Relaxed surfaces of TaSc3N4 (R-3m)

Miller indices refer to the conventional cell with roughly a = 3.1 Å, c = 31.1 Å. A slab's termination, or an adsorbate's site, needn't be the most stable one. Unless it was free, the lattice is the bulk crystal's, which may come from another functional.

A (01-18) slab (16 N, 12 Sc and 4 Ta atoms), relaxed in r2SCAN:
32
Lattice="3.1463 0 0 0 12.627 0 0 0 21.6501" pbc="T T F"
N 0 6.41 7.442
Sc 1.573 1.615 7.492
N 0 3.217 7.467
Sc 1.573 4.776 7.522
N 0 9.372 7.488
Sc 1.573 11.061 7.519
N 0 12.614 7.471
Ta 1.573 7.881 7.734
N 1.573 1.622 9.641
Sc 0 0.038 9.685
Sc 0 3.212 9.69
N 1.573 4.834 9.686
Ta 0 6.39 9.713
N 1.573 11.078 9.687
N 1.573 7.926 9.789
Sc 0 9.513 9.763
Sc 1.573 1.63 11.887
N 0 3.217 11.862
Ta 1.573 4.753 11.937
N 0 0.065 11.963
N 0 6.309 11.965
Sc 1.573 7.931 11.96
N 0 9.521 12.009
Sc 1.573 11.105 11.965
Ta 0 3.261 13.916
Sc 0 0.082 14.131
Sc 0 6.367 14.128
N 1.573 1.771 14.162
N 1.573 4.733 14.208
N 1.573 7.926 14.183
Sc 0 9.528 14.158
N 1.573 11.155 14.179

A (01-18) slab with O added as an adsorbate (32 N, 1 O, 24 Sc and 8 Ta atoms), relaxed in r2SCAN with the first 32 atoms held:
65
Lattice="6.2926 0 0 0 12.627 0 0 0 21.6501" pbc="T T F"
Sc 1.573 1.615 6.242
Sc 4.719 1.615 6.242
N 0 3.217 6.217
N 3.146 3.217 6.217
N 0 6.41 6.192
N 3.146 6.41 6.192
N 0 9.372 6.238
N 3.146 9.372 6.238
N 0 12.614 6.221
N 3.146 12.614 6.221
Sc 1.573 4.776 6.272
Sc 4.719 4.776 6.272
Sc 1.573 11.061 6.269
Sc 4.719 11.061 6.269
Ta 1.573 7.881 6.484
Ta 4.719 7.881 6.484
Sc 0 0.038 8.435
Sc 3.146 0.038 8.435
N 1.573 1.622 8.391
N 4.719 1.622 8.391
Sc 0 3.212 8.44
Sc 3.146 3.212 8.44
N 1.573 4.834 8.436
N 4.719 4.834 8.436
N 1.573 11.078 8.437
N 4.719 11.078 8.437
Ta 0 6.39 8.463
Ta 3.146 6.39 8.463
N 1.573 7.926 8.539
N 4.719 7.926 8.539
Sc 0 9.513 8.513
Sc 3.146 9.513 8.513
N 3.146 3.206 10.64
N 0 0.066 10.721
N 3.146 0.067 10.721
Sc 1.554 1.647 10.656
Sc 4.739 1.647 10.656
N 0 3.285 10.654
Ta 1.581 4.752 10.674
Ta 4.712 4.752 10.674
N 0 6.301 10.69
N 3.146 6.285 10.746
Sc 1.578 7.927 10.712
Sc 4.715 7.927 10.712
Sc 1.573 11.109 10.715
Sc 4.72 11.109 10.715
N 0 9.509 10.759
N 3.146 9.515 10.757
Ta 3.146 3.212 12.68
N 1.559 4.701 12.843
N 4.733 4.701 12.843
Sc 0 0.054 12.892
Sc 3.146 0.071 12.883
N 1.589 1.742 12.908
N 4.703 1.742 12.908
Sc 0 6.335 12.854
Sc 3.146 6.391 12.913
N 1.579 7.895 12.929
N 4.713 7.895 12.929
Sc 0 9.518 12.907
Sc 3.146 9.535 12.909
N 1.573 11.128 12.927
N 4.72 11.128 12.927
Ta 0 3.193 13.316
O 6.292 3.241 15.049

A (01-18) slab (32 N, 24 Sc and 8 Ta atoms), relaxed in r2SCAN with the first 32 atoms held:
64
Lattice="6.2926 0 0 0 12.627 0 0 0 21.6501" pbc="T T F"
Sc 1.573 1.615 6.242
Sc 4.719 1.615 6.242
N 0 3.217 6.217
N 3.146 3.217 6.217
N 0 6.41 6.192
N 3.146 6.41 6.192
N 0 9.372 6.238
N 3.146 9.372 6.238
N 0 12.614 6.221
N 3.146 12.614 6.221
Sc 1.573 4.776 6.272
Sc 4.719 4.776 6.272
Sc 1.573 11.061 6.269
Sc 4.719 11.061 6.269
Ta 1.573 7.881 6.484
Ta 4.719 7.881 6.484
Sc 0 0.038 8.435
Sc 3.146 0.038 8.435
N 1.573 1.622 8.391
N 4.719 1.622 8.391
Sc 0 3.212 8.44
Sc 3.146 3.212 8.44
N 1.573 4.834 8.436
N 4.719 4.834 8.436
N 1.573 11.078 8.437
N 4.719 11.078 8.437
Ta 0 6.39 8.463
Ta 3.146 6.39 8.463
N 1.573 7.926 8.539
N 4.719 7.926 8.539
Sc 0 9.513 8.513
Sc 3.146 9.513 8.513
Sc 1.574 1.627 10.641
Sc 4.719 1.627 10.641
N 0 3.214 10.607
N 3.146 3.211 10.603
N 0 0.063 10.714
N 3.146 0.062 10.714
Ta 1.575 4.737 10.707
Ta 4.717 4.737 10.707
N 0 6.295 10.715
N 3.146 6.297 10.715
Sc 1.573 7.927 10.709
Sc 4.719 7.927 10.709
Sc 1.573 11.102 10.716
Sc 4.719 11.102 10.716
N 0 9.516 10.76
N 3.146 9.516 10.76
Ta 0 3.261 12.67
Ta 3.146 3.262 12.669
Sc 0 0.079 12.882
Sc 3.146 0.078 12.882
N 1.572 1.765 12.914
N 4.721 1.765 12.914
Sc 0 6.363 12.881
Sc 3.146 6.363 12.882
N 1.573 7.92 12.932
N 4.719 7.92 12.932
Sc 0 9.526 12.907
Sc 3.146 9.524 12.907
N 1.573 11.15 12.929
N 4.719 11.151 12.929
N 1.572 4.731 12.973
N 4.721 4.731 12.973
